Relaxed point defects in AgCa2TaO6 (P21/m)

Each is one defect in a periodic cell, named by the atoms that it adds and removes. Nearby atoms may have rearranged, and its site needn't be the most stable one. Unless it was free, the lattice is the bulk crystal's, which may come from another functional.

Sb in place of one Ta atom (Ag8Ca16O48SbTa7), loosely relaxed in r2SCAN:
80
Lattice="-4.6535 7.5187 -5.758 -4.6535 -7.5187 -5.758 -11.775 0 0.1625" pbc="T T T"
Ag -21.075 0.004 -11.349
O -13.471 -0.343 -10.458
O -19.328 -0.335 -10.391
O -11.134 0.373 -9.367
O -17.039 0.366 -9.277
Ca -10.072 -1.884 -8.902
O -7.55 1.867 -8.911
Ca -15.946 -1.887 -8.827
O -13.424 1.88 -8.822
Ta -12.866 -0.001 -8.559
Sb -6.982 -0.001 -8.638
Ta -18.756 3.751 -8.477
O -12.314 -1.882 -8.295
Ca -9.793 1.881 -8.288
O -18.189 -1.87 -8.21
Ca -15.667 1.88 -8.217
O -8.714 -3.39 -7.832
O -14.599 -0.376 -7.756
O -8.702 -0.366 -7.843
O -8.712 4.124 -7.826
O -14.599 -3.395 -7.742
O -14.601 4.125 -7.749
O -12.262 -4.105 -6.658
O -6.376 -4.099 -6.744
O -12.267 0.343 -6.66
O -6.412 0.331 -6.724
O -12.261 3.412 -6.664
O -6.376 3.419 -6.741
Ca -7.663 -1.866 -6.118
Ca -7.664 5.639 -6.119
O -9.823 -5.638 -6.007
Ca -13.56 -1.88 -6.035
O -9.833 1.876 -6
Ca -13.55 5.634 -6.037
O -15.717 -5.637 -5.933
O -15.723 1.875 -5.932
Ag -4.655 -3.76 -5.761
Ag -10.542 -3.76 -5.679
Ag -10.546 -0.004 -5.679
Ag -10.542 3.758 -5.68
Ag -16.436 -0.009 -5.613
Ag -16.429 3.757 -5.599
O -11.261 -1.883 -5.352
O -5.368 -1.884 -5.426
O -11.252 5.641 -5.358
O -5.362 5.641 -5.43
Ca -7.525 -5.641 -5.324
Ca -7.536 1.882 -5.323
Ca -13.422 -5.651 -5.24
Ca -13.421 1.878 -5.24
O -8.821 -3.415 -4.7
O -8.831 -0.349 -4.692
O -8.823 4.104 -4.694
O -14.709 -3.42 -4.615
O -14.711 -0.339 -4.619
O -14.708 4.097 -4.619
O -6.484 -4.127 -3.616
O -6.483 0.369 -3.617
O -6.482 3.39 -3.611
O -12.369 -4.128 -3.526
O -12.37 0.371 -3.531
O -12.372 3.394 -3.529
Ca -11.302 -1.878 -3.06
Ca -5.414 -1.881 -3.14
O -8.77 1.879 -3.066
O -2.881 1.883 -3.141
Ta -2.33 3.764 -2.882
Ta -8.215 -3.758 -2.804
Ta -8.214 -0.001 -2.8
Ta -8.214 3.756 -2.797
Ta -14.102 0 -2.72
O -13.551 -1.885 -2.461
O -7.659 -1.881 -2.536
Ca -11.017 1.876 -2.462
Ca -5.129 1.874 -2.541
O -4.06 -0.373 -2.073
O -9.946 -0.371 -1.988
O -1.719 0.338 -0.984
O -7.601 0.348 -0.909
Ag -5.885 0.002 0.077

Sb in place of one Ta atom (Ag8Ca16O48SbTa7, charge +2), loosely relaxed in r2SCAN:
80
Lattice="-4.6535 7.5187 -5.758 -4.6535 -7.5187 -5.758 -11.775 0 0.1625" pbc="T T T"
O -13.437 -0.295 -10.527
O -19.397 0.117 -10.337
O -11.127 0.322 -9.449
O -17.735 1.986 -9.071
O -17.621 -0.955 -9.009
Ca -15.659 -2.13 -8.895
Ca -10.031 -1.884 -8.922
O -13.329 1.885 -8.809
Ta -12.873 -0.023 -8.638
Sb -7.169 0.439 -8.577
Ta -7.175 3.705 -8.539
O -12.311 -1.879 -8.296
Ca -15.603 1.837 -8.206
O -8.201 2.012 -8.169
Ca -10.397 1.911 -8.024
O -14.775 4.027 -8.026
O -8.653 -3.453 -7.94
O -17.795 -1.985 -7.932
O -14.647 -0.346 -7.891
O -8.579 -0.599 -7.82
O -8.692 4.397 -7.73
O -14.488 -3.526 -7.583
O -6.372 -3.973 -6.77
O -12.177 0.371 -6.76
O -12.178 3.335 -6.786
O -6.282 3.518 -6.774
O -12.148 -4.075 -6.668
O -6.375 0.421 -6.729
O -9.745 -5.611 -6.078
O -15.915 -5.53 -6.102
Ca -7.554 -1.826 -6.124
Ca -7.586 5.726 -6.064
Ca -13.516 -1.904 -6.021
O -15.65 1.945 -5.941
Ag -4.707 -7.382 -5.769
Ag -4.672 -3.678 -5.764
O -9.892 1.876 -5.774
Ca -13.509 5.95 -5.807
Ag -10.449 -3.748 -5.713
Ag -10.558 3.8 -5.667
Ca -13.653 -5.496 -5.626
Ag -10.555 -0.043 -5.638
Ag -16.388 0.056 -5.631
Ag -16.346 3.854 -5.63
Ca -7.472 -5.577 -5.369
Ca -7.558 1.967 -5.418
O -11.21 5.705 -5.422
O -5.273 5.711 -5.437
O -11.247 -1.926 -5.32
O -5.294 -1.796 -5.343
Ca -13.339 1.868 -5.304
O -8.734 -3.419 -4.78
O -14.641 -0.311 -4.721
O -8.911 -0.434 -4.572
O -14.64 4.247 -4.629
O -8.911 4.216 -4.591
O -14.667 -3.547 -4.547
O -6.52 -4.002 -3.669
O -12.306 3.405 -3.663
O -6.445 3.391 -3.668
O -12.295 0.357 -3.586
O -6.472 0.352 -3.565
O -2.731 1.872 -3.212
Ca -5.503 -1.811 -3.089
O -8.708 1.9 -3.105
Ca -11.157 -1.634 -3.028
Ta -8.273 -3.69 -2.836
Ta -14.043 -0.086 -2.817
Ta -8.19 0.042 -2.787
Ta -14.047 3.729 -2.79
Ta -8.114 3.745 -2.793
O -13.431 -1.995 -2.686
Ca -10.976 1.906 -2.597
Ca -5.02 1.875 -2.631
O -7.767 -1.852 -2.421
O -3.997 -0.335 -2.182
O -9.906 -0.2 -1.819
O -1.746 0.262 -1.055
O -7.583 0.405 -0.849
Ag -5.836 0.057 0.024

Sb in place of one Ta atom (Ag8Ca16O48SbTa7, charge +4), loosely relaxed in r2SCAN:
80
Lattice="-4.6535 7.5187 -5.758 -4.6535 -7.5187 -5.758 -11.775 0 0.1625" pbc="T T T"
O -13.425 -0.282 -10.555
O -19.417 0.063 -10.274
O -11.1 0.306 -9.535
O -17.6 -0.901 -8.971
O -17.759 1.99 -9.044
Ca -15.648 -2.131 -8.907
Ca -10.028 -1.897 -8.901
O -13.284 1.887 -8.824
Ta -12.867 -0.031 -8.665
Ta -12.776 -3.781 -8.53
Sb -7.188 0.477 -8.52
Ta -7.168 3.716 -8.535
O -12.318 -1.88 -8.304
Ca -15.592 1.851 -8.247
O -8.224 2.043 -8.12
O -17.85 -1.934 -7.965
Ca -10.423 1.907 -8.037
O -14.765 4.02 -8.026
O -8.637 -3.454 -7.942
O -14.634 -0.321 -7.942
O -8.603 -0.576 -7.77
O -8.672 4.44 -7.72
O -14.514 -3.525 -7.567
O -6.353 -3.972 -6.791
O -12.11 0.405 -6.833
O -12.149 3.334 -6.809
O -6.277 3.541 -6.772
O -6.391 0.432 -6.688
O -12.172 -4.077 -6.65
O -9.76 -5.613 -6.088
Ca -7.568 -1.835 -6.094
O -15.926 -5.553 -6.045
Ca -13.518 -1.946 -5.998
O -15.644 1.942 -5.972
Ca -7.577 5.71 -6.033
Ag -4.704 -7.424 -5.753
O -9.884 1.872 -5.779
Ca -13.493 5.909 -5.804
Ag -10.457 -3.751 -5.721
Ag -4.675 -3.69 -5.745
Ag -16.379 0.067 -5.651
Ag -10.551 3.791 -5.664
Ca -13.653 -5.521 -5.595
Ag -10.559 -0.037 -5.634
Ag -16.333 3.844 -5.644
Ca -7.483 -5.577 -5.406
O -11.252 -1.922 -5.355
O -5.28 -1.789 -5.385
Ca -7.563 2.018 -5.413
O -11.197 5.7 -5.431
O -5.266 5.687 -5.421
Ca -13.329 1.875 -5.348
O -8.739 -3.429 -4.788
O -14.627 -0.304 -4.758
O -14.63 4.22 -4.639
O -8.926 4.212 -4.568
O -14.683 -3.556 -4.54
O -9.014 -0.49 -4.463
O -6.504 -3.963 -3.689
O -12.289 3.444 -3.673
O -6.461 3.383 -3.65
O -12.276 0.368 -3.635
O -6.501 0.335 -3.523
O -2.702 1.863 -3.231
Ca -5.516 -1.819 -3.093
Ca -11.104 -1.632 -3.065
O -8.742 1.895 -3.082
Ta -14.017 -0.111 -2.865
Ta -8.274 -3.686 -2.849
Ta -14.044 3.703 -2.799
O -13.398 -2.001 -2.743
Ta -8.204 0.057 -2.739
Ca -11.007 1.918 -2.559
Ca -5.007 1.879 -2.639
O -7.799 -1.847 -2.401
O -3.984 -0.309 -2.239
O -9.95 -0.19 -1.715
O -1.718 0.236 -1.101
O -7.595 0.398 -0.82
Ag -5.835 0.055 0.022

Sb in place of one Ta atom (Ag8Ca16O48SbTa7, charge +3, atomic moments summing to 0.9 μB), loosely relaxed in r2SCAN:
80
Lattice="-4.6535 7.5187 -5.758 -4.6535 -7.5187 -5.758 -11.775 0 0.1625" pbc="T T T"
O -13.441 -0.287 -10.532
O -19.391 0.071 -10.316
O -11.121 0.314 -9.493
O -17.735 1.985 -9.067
O -17.622 -0.937 -8.989
Ca -15.644 -2.141 -8.913
Ca -10.023 -1.894 -8.902
O -13.313 1.892 -8.811
Ta -12.873 -0.02 -8.644
Sb -7.178 0.482 -8.553
Ta -12.775 -3.767 -8.541
Ta -7.184 3.717 -8.531
O -12.314 -1.871 -8.294
Ca -15.6 1.858 -8.215
O -8.241 2.044 -8.214
O -17.825 -1.942 -7.952
Ca -10.424 1.917 -8.029
O -14.764 4.038 -8.006
O -8.643 -3.446 -7.923
O -14.652 -0.329 -7.925
O -8.591 -0.573 -7.804
O -8.687 4.424 -7.722
O -14.501 -3.524 -7.575
O -6.36 -3.972 -6.774
O -12.149 0.393 -6.789
O -12.17 3.346 -6.787
O -6.287 3.524 -6.777
O -12.162 -4.069 -6.658
O -6.388 0.439 -6.715
O -15.918 -5.55 -6.06
O -9.763 -5.606 -6.067
Ca -7.58 -1.827 -6.115
Ca -13.516 -1.918 -6.009
Ca -7.592 5.72 -6.047
O -15.65 1.946 -5.949
Ag -4.706 -7.416 -5.757
O -9.876 1.881 -5.786
Ca -13.502 5.899 -5.841
Ag -10.454 -3.736 -5.722
Ag -4.668 -3.689 -5.748
Ag -16.384 0.064 -5.653
Ag -10.551 3.801 -5.669
Ca -13.646 -5.506 -5.612
Ag -10.555 -0.03 -5.633
Ag -16.344 3.85 -5.634
Ca -7.481 -5.569 -5.379
O -5.291 -1.791 -5.382
Ca -7.556 1.985 -5.392
O -11.208 5.705 -5.429
O -5.283 5.696 -5.425
O -11.248 -1.913 -5.331
Ca -13.331 1.882 -5.315
O -8.746 -3.416 -4.776
O -14.645 -0.306 -4.732
O -14.641 4.235 -4.627
O -8.919 4.225 -4.578
O -14.662 -3.541 -4.546
O -8.938 -0.443 -4.538
O -6.514 -3.972 -3.677
O -6.45 3.396 -3.655
O -12.295 0.374 -3.596
O -12.308 3.428 -3.65
O -6.482 0.352 -3.549
O -2.736 1.868 -3.217
Ca -5.502 -1.811 -3.099
O -8.723 1.905 -3.093
Ca -11.138 -1.63 -3.044
Ta -8.269 -3.683 -2.838
Ta -14.031 -0.099 -2.842
Ta -8.197 0.054 -2.766
Ta -14.053 3.704 -2.785
O -13.418 -1.99 -2.709
Ca -10.992 1.92 -2.573
Ca -5.024 1.886 -2.618
O -7.772 -1.842 -2.419
O -3.991 -0.313 -2.199
O -9.926 -0.192 -1.781
O -1.738 0.257 -1.07
O -7.589 0.405 -0.841
Ag -5.835 0.054 0.015

Pd in place of one Ag atom (Ag7Ca16O48PdTa8, charge +1), loosely relaxed in r2SCAN:
80
Lattice="-4.6535 7.5187 -5.758 -4.6535 -7.5187 -5.758 -11.775 0 0.1625" pbc="T T T"
O -13.403 -0.311 -10.594
O -19.535 -0.422 -10.188
O -10.893 0.306 -9.784
O -17.051 0.35 -9.214
Ca -9.933 -1.895 -8.967
O -13.28 1.863 -8.916
Ca -15.974 -1.868 -8.807
O -7.57 1.873 -8.848
Ta -12.774 -0.041 -8.695
Ta -7.015 0.004 -8.575
O -12.199 -1.891 -8.397
Ca -9.852 1.812 -8.268
Ca -15.588 1.87 -8.311
O -18.215 -1.883 -8.18
O -14.437 -0.372 -7.895
O -8.694 -3.445 -7.831
O -14.594 4.072 -7.784
O -8.675 4.137 -7.783
O -14.571 -3.312 -7.745
O -8.727 -0.4 -7.673
O -11.911 0.495 -7.01
O -6.359 -4.099 -6.757
O -6.33 3.45 -6.772
O -12.235 3.418 -6.674
O -12.281 -4.084 -6.647
O -6.432 0.322 -6.643
Ca -7.62 5.642 -6.17
Ca -7.653 -1.925 -6.11
O -9.858 -5.64 -6.036
Ca -13.569 -1.943 -6.048
O -15.686 1.868 -6.016
Ca -13.601 5.656 -5.953
O -9.768 1.859 -5.944
O -15.766 -5.649 -5.81
Ag -4.677 -3.76 -5.72
Ag -10.554 -3.744 -5.693
Ag -10.542 -0.002 -5.65
Ag -10.517 3.744 -5.666
Ag -16.382 3.757 -5.667
Pd -4.698 7.495 -5.74
Ag -16.416 0.008 -5.624
O -5.358 5.615 -5.498
Ca -7.512 -5.627 -5.426
O -11.313 -1.869 -5.399
O -5.359 -1.858 -5.403
Ca -7.488 2.019 -5.4
Ca -13.381 1.878 -5.306
O -11.238 5.635 -5.341
Ca -13.467 -5.631 -5.22
O -14.634 -0.309 -4.752
O -8.815 -3.414 -4.707
O -8.793 4.075 -4.697
O -14.723 -3.427 -4.61
O -14.695 4.096 -4.625
O -9.241 -0.514 -4.217
O -12.346 0.389 -3.671
O -12.376 -4.175 -3.555
O -6.442 -4.055 -3.594
O -6.546 0.406 -3.623
O -6.506 3.292 -3.609
O -12.333 3.417 -3.533
O -2.827 1.882 -3.207
Ca -5.406 -1.95 -3.113
Ca -11.239 -1.832 -3.072
O -8.862 1.853 -2.909
Ta -8.196 -3.757 -2.808
Ta -14.065 -0.012 -2.806
Ta -8.109 0.06 -2.76
Ta -8.212 3.754 -2.794
Ta -14.091 -3.767 -2.74
Ta -14.072 3.758 -2.747
Ca -5.043 1.903 -2.568
O -13.521 -1.883 -2.537
O -7.721 -1.839 -2.464
Ca -11.138 1.841 -2.354
O -4.052 -0.348 -2.215
O -10.54 -0.391 -1.345
O -1.633 0.37 -1.13
O -7.71 0.317 -0.835
Ag -5.897 -0.007 0.067

Pd in place of one Ag atom (Ag7Ca16O48PdTa8, charge +3, atomic moments summing to 1.8 μB), loosely relaxed in r2SCAN:
80
Lattice="-4.6535 7.5187 -5.758 -4.6535 -7.5187 -5.758 -11.775 0 0.1625" pbc="T T T"
Ag -15.177 0.002 -11.432
O -13.35 -0.309 -10.539
O -19.57 -0.47 -10.154
O -10.565 0.351 -10.037
O -17.052 0.356 -9.207
Ca -9.94 -1.942 -9.027
O -13.319 1.842 -8.906
Ca -16.02 -1.916 -8.794
O -7.558 1.872 -8.848
Ta -12.862 -3.752 -8.558
Ta -6.984 -3.763 -8.632
Ta -12.949 -0.062 -8.603
Ta -6.971 0.03 -8.564
Ta -12.871 3.756 -8.552
O -12.215 -1.857 -8.429
Ca -15.641 1.937 -8.279
Ca -9.859 1.87 -8.267
O -18.262 -1.871 -8.165
O -8.721 -3.451 -7.81
O -14.535 -0.387 -7.762
O -8.695 4.144 -7.788
O -14.575 -3.319 -7.744
O -8.821 -0.347 -7.727
O -14.614 4.033 -7.745
O -11.855 0.525 -7.104
O -6.342 3.425 -6.769
O -12.271 -4.064 -6.663
O -6.359 -4.084 -6.745
O -12.236 3.421 -6.665
O -6.473 0.307 -6.635
Ca -7.677 -1.934 -6.07
Ca -7.633 5.573 -6.118
O -9.855 -5.634 -6.028
Ca -13.584 -2.021 -5.986
O -15.726 1.845 -5.985
O -9.771 1.86 -5.936
Ca -13.565 5.615 -5.936
O -15.69 -5.619 -5.82
Ag -4.667 -0.01 -5.759
Ag -4.686 -3.758 -5.689
Ag -10.557 -3.734 -5.691
Ag -10.548 0.002 -5.679
Ag -10.521 3.744 -5.658
Ag -16.395 3.75 -5.667
O -5.329 5.632 -5.577
Ca -7.513 -5.608 -5.422
O -11.326 -1.852 -5.401
O -5.381 -1.863 -5.353
Ca -13.433 1.958 -5.284
Ca -7.507 1.996 -5.346
O -11.214 5.644 -5.323
Ca -13.421 -5.59 -5.227
O -8.845 -3.419 -4.683
O -14.636 -0.325 -4.716
O -8.803 4.07 -4.696
O -14.748 -3.429 -4.582
O -14.725 4.079 -4.606
O -9.226 -0.513 -4.271
O -12.28 0.377 -3.667
O -12.39 -4.133 -3.571
O -6.475 -4.053 -3.602
O -6.498 3.334 -3.624
O -6.582 0.373 -3.546
O -12.37 3.452 -3.541
O -2.84 1.866 -3.191
Ca -11.209 -1.857 -3.062
Ca -5.467 -1.924 -3.055
Ta -2.329 -3.76 -2.879
O -8.85 1.876 -2.939
Ta -14.137 -0.038 -2.804
Ta -8.189 0.056 -2.713
Ca -5.086 1.914 -2.558
O -13.522 -1.866 -2.516
O -7.786 -1.852 -2.447
Ca -11.114 1.946 -2.354
O -4.023 -0.355 -2.113
O -10.381 -0.337 -1.422
O -1.42 0.491 -1.28
O -7.689 0.31 -0.797
Pd -11.721 0.003 0.129

Pd in place of one Ag atom (Ag7Ca16O48PdTa8, charge +2, atomic moments summing to 0.9 μB), loosely relaxed in r2SCAN:
80
Lattice="-4.6535 7.5187 -5.758 -4.6535 -7.5187 -5.758 -11.775 0 0.1625" pbc="T T T"
Ag -15.186 0.002 -11.431
O -13.366 -0.317 -10.555
O -19.569 -0.444 -10.161
O -10.607 0.366 -9.999
O -17.063 0.354 -9.189
Ca -9.932 -1.866 -9.017
O -13.312 1.844 -8.919
Ca -16.022 -1.904 -8.796
O -7.568 1.876 -8.837
Ta -6.988 -3.759 -8.633
Ta -12.93 -0.063 -8.63
Ta -7.003 0.025 -8.529
O -12.211 -1.865 -8.45
Ca -9.862 1.825 -8.286
Ca -15.64 1.925 -8.28
O -18.255 -1.874 -8.163
O -8.73 -3.434 -7.83
O -14.512 -0.385 -7.783
O -14.622 4.036 -7.764
O -8.689 4.164 -7.791
O -14.569 -3.294 -7.741
O -8.758 -0.383 -7.67
O -11.82 0.506 -7.142
O -6.346 3.43 -6.761
O -12.273 -4.07 -6.66
O -6.375 -4.082 -6.739
O -12.25 3.414 -6.663
O -6.443 0.32 -6.617
Ca -7.678 -1.923 -6.072
Ca -7.631 5.594 -6.136
O -9.844 -5.638 -6.026
Ca -13.577 -2.004 -5.986
O -15.713 1.855 -5.981
O -9.766 1.862 -5.95
Ca -13.577 5.626 -5.934
O -15.716 -5.625 -5.821
Ag -4.689 -3.755 -5.695
Ag -10.553 -3.743 -5.693
Ag -10.542 0.001 -5.687
Ag -4.66 -0.002 -5.749
Ag -10.526 3.737 -5.664
Ag -16.395 3.755 -5.657
O -5.327 5.642 -5.57
Ca -7.485 -5.639 -5.421
O -11.308 -1.863 -5.417
O -5.38 -1.861 -5.357
Ca -13.416 1.935 -5.275
Ca -7.507 1.985 -5.341
O -11.22 5.637 -5.33
Ca -13.435 -5.601 -5.212
O -8.834 -3.417 -4.691
O -14.65 -0.327 -4.729
O -8.804 4.069 -4.704
O -14.742 -3.434 -4.59
O -14.711 4.083 -4.614
O -9.247 -0.504 -4.252
O -12.329 0.387 -3.717
O -12.397 -4.151 -3.572
O -6.468 -4.044 -3.587
O -6.509 3.306 -3.618
O -6.61 0.375 -3.515
O -12.365 3.444 -3.526
O -2.836 1.875 -3.188
Ca -5.465 -1.9 -3.055
Ca -11.206 -1.819 -3.081
Ta -2.328 -3.756 -2.877
O -8.874 1.878 -2.923
Ta -8.217 -3.761 -2.798
Ta -14.071 -0.023 -2.824
Ta -8.214 3.761 -2.8
Ta -8.223 0.055 -2.69
Ca -5.075 1.894 -2.56
O -13.502 -1.873 -2.518
O -7.791 -1.853 -2.434
Ca -11.151 1.872 -2.368
O -4.001 -0.353 -2.142
O -10.342 -0.336 -1.441
O -1.449 0.467 -1.234
O -7.694 0.313 -0.779
Pd -11.742 0.009 0.143

Pd in place of one Ag atom (Ag15Ca32O96PdTa16, charge -1), relaxed in r2SCAN:
160
Lattice="-2.4679 7.5187 11.6784 -2.4679 -7.5187 11.6784 10.541 7.5187 5.6768" pbc="T T T"
Pd 0 0.001 0
O 1.799 1.884 2.62
Ca -0.445 1.876 3.204
O 0.615 -0.36 3.705
O 2.938 3.418 4.779
Ca 7.537 5.64 5.318
O -0.521 1.881 5.5
Ag -1.234 -3.759 5.84
Ag -1.234 3.76 5.84
Ag 4.657 3.76 5.761
O 3.944 5.64 6.085
Ca 1.781 1.873 6.191
O 6.377 4.108 6.747
O 0.484 -0.341 6.819
O 0.493 4.106 6.815
O 2.823 0.37 7.912
O 2.828 3.386 7.907
O 8.696 7.898 7.889
Ca 9.798 5.674 8.272
Ca 3.903 5.635 8.375
O 0.529 1.883 8.451
Ta 6.986 3.759 8.642
Ta 1.087 0.004 8.719
Ta 1.094 3.763 8.714
Ta 6.963 7.516 8.652
O 7.537 5.638 8.911
O 1.645 -1.877 8.98
Ca 4.181 1.879 8.976
O 1.662 5.64 8.974
Ca -1.717 1.885 9.066
O 5.247 4.127 9.448
O -0.641 -3.384 9.522
O -0.646 -0.373 9.523
O -0.641 4.135 9.517
O 5.23 7.146 9.469
O 7.583 3.409 10.541
O 1.691 0.352 10.611
O 1.694 3.413 10.61
O 1.692 7.866 10.607
O 7.56 7.854 10.557
Ca 0.404 -1.879 11.234
Ca 6.287 5.633 11.164
Ca 0.373 5.662 11.236
O 4.133 1.884 11.265
O 4.129 9.399 11.271
O -1.742 -5.657 11.36
O -1.749 1.875 11.351
Ag 9.299 7.521 11.517
Ag 3.418 0.003 11.595
Ag 3.414 3.762 11.596
Ag 3.411 7.516 11.597
Ag -2.456 -3.775 11.68
Ag -2.468 0.001 11.679
O 2.698 -1.878 11.913
O 2.684 5.636 11.921
O 8.584 5.637 11.85
Ca 0.537 1.885 12.034
Ca 6.424 1.865 11.966
Ca 6.423 9.401 11.966
O 5.131 -0.341 12.573
O 5.134 4.108 12.583
O 5.13 7.168 12.586
O -0.73 -3.413 12.665
O -0.745 -0.347 12.659
O -0.748 4.119 12.667
O -0.752 7.168 12.687
O 1.606 -4.125 13.749
O 1.589 0.374 13.735
O 1.594 3.386 13.743
O 7.473 3.38 13.673
O 7.473 7.89 13.672
O 7.467 10.907 13.67
O 1.618 7.891 13.755
Ca 8.54 5.635 14.137
Ca 2.667 -1.878 14.202
O 5.166 1.885 14.203
Ca 2.672 5.64 14.212
O 5.177 9.393 14.21
O -0.696 1.883 14.292
Ta 5.736 0.014 14.514
Ta -0.138 3.767 14.549
Ta 5.743 3.753 14.486
Ta -0.131 7.507 14.52
Ta 5.74 7.517 14.481
Ta 5.732 11.275 14.482
Ta -0.127 -3.755 14.552
Ta -0.136 0.003 14.554
O 6.3 5.638 14.742
O 0.427 -1.873 14.824
Ca 2.932 1.88 14.822
O 0.438 5.635 14.832
Ca 2.937 9.398 14.833
Ca -2.936 1.885 14.897
O 3.987 -0.371 15.279
O 4.01 4.134 15.291
O 4.015 7.146 15.299
O 3.999 11.645 15.285
O -1.863 -3.387 15.364
O -1.868 -0.37 15.362
O -1.869 4.14 15.362
O 6.357 0.353 16.348
O 0.474 0.352 16.448
O 6.352 3.401 16.368
O 6.35 7.868 16.375
O 6.334 10.933 16.37
O 0.47 3.412 16.452
O 0.473 7.862 16.462
Ca 5.068 5.635 17
Ca -0.818 -1.881 17.069
O 2.92 1.883 17.113
Ca -0.82 5.655 17.068
O 2.907 9.398 17.121
O -2.98 1.883 17.184
Ag 2.193 0.004 17.437
Ag 2.19 3.758 17.439
Ag 2.186 7.517 17.439
Ag 8.061 11.295 17.355
Ag -3.695 -0.001 17.517
O 7.354 5.646 17.684
O 7.347 13.177 17.674
Ca 5.231 1.859 17.799
O 1.471 5.636 17.77
Ca 5.2 9.399 17.8
Ca -0.683 1.887 17.87
O 3.912 -0.346 18.427
O 3.91 4.106 18.424
O 3.913 7.168 18.424
O -1.956 -0.333 18.477
O -1.978 4.111 18.493
O 6.245 3.385 19.517
O 6.251 7.893 19.511
O 6.245 10.904 19.513
O 0.375 0.374 19.565
O 0.357 3.393 19.587
Ca 7.321 5.635 19.968
O -1.933 1.882 20.124
O 3.942 1.88 20.06
Ca 1.423 5.641 20.058
O 3.959 9.397 20.054
Ta 4.511 3.757 20.32
Ta 4.517 7.517 20.316
Ta -1.359 0.004 20.383
Ta -1.382 3.76 20.392
O 5.075 5.637 20.583
Ca 1.702 1.885 20.66
Ca -4.193 1.846 20.763
O -3.091 -0.379 21.146
O 2.777 4.134 21.127
O 2.782 7.149 21.122
O 5.112 3.414 22.219
O 5.12 7.861 22.215
O -0.773 3.412 22.288
Ca 3.824 5.648 22.844
Ag 0.947 3.76 23.273
O 6.125 5.639 23.534
Ca -1.933 1.88 23.717
O 2.666 4.103 24.255
O 4.989 7.88 25.33
Ca 6.049 5.644 25.83
O 3.805 5.636 26.415
